Relaxed structures from a DFT study of the aqueous equilibrium [SbCl3(H2O)] + Cl⁻ ⇌ [SbCl4(H2O)]⁻

They can include metastable forms and fragments. Learned potentials proposed many of the starting structures.

A dissolved species (3 Cl, 2 H, 1 O and 1 Sb atoms, singlet), relaxed in B3LYP-D4 in a continuum of water:
7
pbc="F F F"
Sb -0.507 -0.318 -0.935
Cl -0.357 -1.886 0.913
Cl -0.584 -2.153 -2.608
Cl 1.89 -0.064 -1.192
O -0.095 1.495 0.883
H 0.57 1.283 1.56
H -0.918 1.643 1.379

A dissolved species (3 Cl and 1 Sb atoms, singlet), relaxed in B3LYP-D4 in a continuum of water:
4
pbc="F F F"
Sb -0.766 -0.11 -0.572
Cl -0.958 -0.084 1.838
Cl 1.089 -1.663 -0.593
Cl 0.636 1.857 -0.673

A dissolved species (3 Cl, 4 H, 2 O and 1 Sb atoms, singlet), relaxed in B3LYP-D4 in a continuum of water:
10
pbc="F F F"
Sb -0.173 -1.291 -0.226
Cl -1.499 -1.889 -2.233
Cl -2.318 -0.781 1.136
Cl 1.884 -0.65 -1.683
O 0.999 0.032 1.65
O -0.612 0.853 -0.781
H 0.735 0.967 1.67
H 0.189 1.395 -0.918
H 1.961 0.047 1.508
H -1.166 1.316 -0.122

A dissolved species (3 Cl, 4 H, 2 O and 1 Sb atoms, singlet), relaxed in B3LYP-D4 in a continuum of water:
10
pbc="F F F"
Sb 0.484 0.63 0.028
Cl -0.128 2.969 0.606
Cl 2.626 0.798 1.28
Cl -0.697 -0.27 1.953
O 1.09 -1.946 -0.247
O -1.97 0.436 -0.99
H -1.989 0.933 -1.825
H 1.799 -2.02 -0.908
H 1.452 -2.369 0.549
H -2.668 0.841 -0.447

A dissolved species (3 Cl, 4 H, 2 O and 1 Sb atoms, singlet), relaxed in B3LYP-D4 in a continuum of water:
10
pbc="F F F"
Sb 0.364 0.144 0.88
Cl 0.47 2.12 -0.535
Cl -0.5 1.445 2.817
Cl 2.723 0.403 1.628
O 1.47 -0.929 -1.298
O -2.172 0.203 0.038
H 1.673 -1.857 -1.096
H -2.198 -0.026 -0.906
H -2.636 -0.529 0.478
H 0.805 -0.973 -2.005

A dissolved species (3 Cl, 4 H, 2 O and 1 Sb atoms, singlet), relaxed in B3LYP-D4 in a continuum of water:
10
pbc="F F F"
Sb -0.507 0.609 -0.541
Cl -2.935 0.702 -1.083
Cl 0.101 1.762 -2.658
Cl -0.246 -1.598 -1.527
O -1.305 -0.894 1.525
O 2.13 0.334 -0.284
H -1.451 -0.287 2.268
H -0.582 -1.472 1.822
H 2.479 1.168 0.072
H 2.315 -0.323 0.408

A dissolved species with 12 outer waters (3 Cl, 26 H, 13 O and 1 Sb atoms, singlet), relaxed in B3LYP-D4 in a continuum of water:
43
pbc="F F F"
Sb -1.312 -0.641 -3.573
Cl -0.627 -2.589 -2.256
Cl -1.544 -2.102 -5.63
Cl 0.938 -0.019 -4.229
O -0.707 0.651 -1.623
H 0.131 0.355 -1.143
H -1.432 0.606 -0.946
O 1.678 2.019 1.427
H 1.882 2.849 0.936
H 1.716 1.309 0.745
O -3.887 -3.478 2.082
H -4.667 -3.478 1.508
H -3.223 -2.932 1.599
O 1.459 -0.076 -0.334
H 1.176 -0.714 0.37
H 2.098 -0.587 -0.888
O 3.12 -1.813 -1.667
H 2.657 -2.109 -2.465
H 2.91 -2.493 -0.979
O 0.672 -1.736 1.691
H 0.73 -1.067 2.414
H -0.286 -1.842 1.478
O 2.479 -3.436 0.46
H 2.013 -4.26 0.256
H 1.825 -2.885 0.952
O -0.445 3.425 -1.38
H -0.52 2.474 -1.624
H -0.906 3.917 -2.075
O 0.968 0.32 3.524
H 0.134 0.606 3.928
H 1.207 1.04 2.9
O -1.04 2.753 1.322
H -0.122 2.43 1.476
H -0.973 3.18 0.443
O -2.49 0.673 0.425
H -2.014 1.432 0.863
H -3.4 0.971 0.274
O -1.939 -1.96 0.819
H -2.187 -1.007 0.723
H -1.75 -2.253 -0.089
O 1.907 4.252 -0.188
H 1.117 3.998 -0.721
H 2.653 4.217 -0.806

A dissolved species with 12 outer waters (3 Cl, 28 H, 14 O and 1 Sb atoms, singlet), relaxed in B3LYP-D4 in a continuum of water:
46
pbc="F F F"
Sb 1.822 0.499 -1.498
Cl 3.365 1.628 -3.333
Cl 3.799 -0.228 -0.158
Cl 1.738 2.628 -0.317
O 0.561 -0.289 0.331
O -0.459 1.396 -2.47
H -0.18 1.896 -3.279
H -0.397 -0.497 0.102
H 0.895 -1.115 0.795
H -0.904 2.051 -1.878
O -0.062 -4.496 -1.248
H -0.19 -3.953 -2.041
H 0.863 -4.305 -0.954
O 1.027 -1.023 4.071
H 0.417 -1.364 4.742
H 0.568 -0.241 3.675
O -1.999 -0.853 -0.039
H -2.232 -0.769 -0.996
H -2.36 -0.056 0.424
O -2.288 -0.611 -2.745
H -1.648 0.143 -2.765
H -3.118 -0.25 -3.09
O 2.43 -3.904 -0.222
H 2.121 -3.415 0.574
H 2.877 -4.692 0.121
O -1.34 -3.37 0.958
H -1.676 -2.501 0.64
H -0.972 -3.798 0.149
O 0.597 2.616 -4.673
H 0.52 3.583 -4.682
H 1.524 2.442 -4.408
O 1.131 -2.47 1.734
H 1.128 -2.061 2.634
H 0.223 -2.844 1.595
O 1.053 3.471 3.324
H 2.02 3.426 3.257
H 0.804 4.179 2.709
O -1.744 3.124 -0.746
H -1.119 3.79 -0.417
H -2.455 3.636 -1.164
O -2.596 1.436 1.353
H -1.792 1.365 1.917
H -2.344 2.082 0.657
O -0.14 1.06 2.677
H 0.312 1.917 2.861
H 0.224 0.736 1.824

A dissolved species (4 Cl and 1 Sb atoms, charge -1, singlet), relaxed in B3LYP-D4 in a continuum of water:
5
pbc="F F F"
Sb -0.517 -0.41 -0.093
Cl 1.216 0.428 -1.596
Cl -2.037 1.66 -0.711
Cl 0.302 0.787 1.872
Cl 1.035 -2.465 0.528

A dissolved species (4 Cl, 2 H, 1 O and 1 Sb atoms, charge -1, singlet), relaxed in B3LYP-D4 in a continuum of water:
8
pbc="F F F"
Sb -0.036 -1.089 -0.454
Cl -0.516 0.517 -2.5
Cl 0.554 -1.894 1.943
Cl -2.482 -0.581 0.435
Cl 2.488 -0.726 -0.894
O 0.228 0.944 0.556
H 0.369 1.653 -0.102
H -0.605 1.175 1.015

A dissolved species (4 Cl, 2 H, 1 O and 1 Sb atoms, charge -1, singlet), relaxed in B3LYP-D4 in a continuum of water:
8
pbc="F F F"
Sb -1.054 0.216 0.477
Cl -0.062 2.638 0.142
Cl -1.648 0.197 -2.06
Cl 0.522 -0.064 2.555
Cl -1.479 -2.361 0.537
O 0.923 -0.414 -0.465
H 1.116 0.029 -1.313
H 1.68 -0.241 0.127

A dissolved species (4 Cl, 2 H, 1 O and 1 Sb atoms, charge -1, singlet), relaxed in B3LYP-D4 in a continuum of water:
8
pbc="F F F"
Sb 0.618 0.433 -0.513
Cl 0.442 -2.002 -0.682
Cl 2.167 0.568 -2.475
Cl -1.51 0.662 -2.09
Cl 2.654 0.133 1.173
O -1.077 -0.044 1.544
H -1.452 0.814 1.799
H -1.841 -0.564 1.244

A dissolved species (4 Cl, 2 H, 1 O and 1 Sb atoms, charge -1, singlet), relaxed in B3LYP-D4 in a continuum of water:
8
pbc="F F F"
Sb 0.005 -0.952 0.162
Cl 2.661 -0.799 0.209
Cl -2.648 -0.881 -0.026
Cl -0.041 -2.809 1.846
Cl -0.098 0.754 1.916
O 0.067 1.184 -1.485
H -0.738 1.717 -1.377
H 0.792 1.786 -1.245

A dissolved species with 12 outer waters (4 Cl, 24 H, 12 O and 1 Sb atoms, charge -1, singlet), relaxed in B3LYP-D4 in a continuum of water:
41
pbc="F F F"
Sb -1.938 -0.838 3.659
Cl -2.349 1.334 2.646
Cl 0.101 0.345 4.997
Cl -3.759 -1.828 2.061
Cl -0.257 -1.621 2.101
O 2.296 -2.12 4.981
H 1.637 -1.406 4.901
H 2.63 -2.265 4.065
O -0.003 2.726 -2.517
H -0.037 2.302 -1.63
H 0.538 2.102 -3.054
O -3.886 0.598 -2.318
H -4.077 -0.011 -3.047
H -3.416 1.365 -2.739
O -0.433 -2.365 -1.589
H -1.109 -1.759 -1.193
H -0.389 -3.122 -0.986
O -2.171 -0.52 -0.53
H -2.828 -0.139 -1.168
H -2.691 -0.875 0.215
O 1.59 -0.482 -1.393
H 1.011 0.2 -0.968
H 0.986 -1.259 -1.468
O 1.581 0.814 -3.817
H 1.071 0.284 -4.448
H 1.63 0.259 -2.998
O 3.124 -0.341 0.959
H 2.656 -0.491 0.107
H 2.543 0.287 1.443
O -2.581 2.753 -3.36
H -1.624 2.738 -3.09
H -2.571 2.768 -4.329
O 1.363 1.458 2.22
H 1.714 2.341 2.412
H 0.989 1.141 3.068
O 3.344 -2.609 2.445
H 3.239 -1.801 1.877
H 2.806 -3.289 2.012
O -0.113 1.288 -0.156
H 0.271 1.358 0.745
H -0.888 0.68 -0.115

A dissolved species with 12 outer waters (4 Cl, 26 H, 13 O and 1 Sb atoms, charge -1, singlet), relaxed in B3LYP-D4 in a continuum of water:
44
pbc="F F F"
Sb -1.102 -1.773 -1.566
Cl -2.49 -3.547 -0.635
Cl -0.162 -3.339 -3.289
Cl -2.972 -1.043 -3.175
Cl 1.012 -2.486 0.279
O -2.281 -0.389 0.302
H -1.81 0.473 0.153
H -3.235 -0.25 0.078
O 0.401 0.924 -2.749
H -0.118 0.939 -3.567
H 0.97 1.74 -2.762
O 1.588 1.103 3.811
H 1.451 2.04 4.014
H 0.788 0.638 4.171
O -1.312 -1.75 2.486
H -1.753 -1.224 1.778
H -0.535 -2.122 2.028
O -0.638 1.675 -0.259
H 0.111 1.341 0.299
H -0.393 1.387 -1.168
O 3.448 1.317 -0.721
H 2.823 1.181 0.028
H 3.268 0.532 -1.288
O 1.468 0.66 1.133
H 1.515 0.815 2.112
H 1.381 -0.305 1.014
O -4.85 -0.229 -0.623
H -5.242 0.657 -0.671
H -4.553 -0.42 -1.534
O -0.563 -0.322 4.674
H -1.322 0.222 4.931
H -0.863 -0.822 3.869
O 2.037 3.057 -2.37
H 1.454 3.585 -1.777
H 2.6 2.525 -1.755
O 0.931 -5.672 -0.374
H 1.074 -6.106 0.48
H 0.943 -4.718 -0.165
O 2.506 -0.848 -2.227
H 1.708 -0.33 -2.481
H 2.194 -1.437 -1.517
O 0.17 4.284 -0.677
H 0.542 4.642 0.143
H -0.188 3.396 -0.432
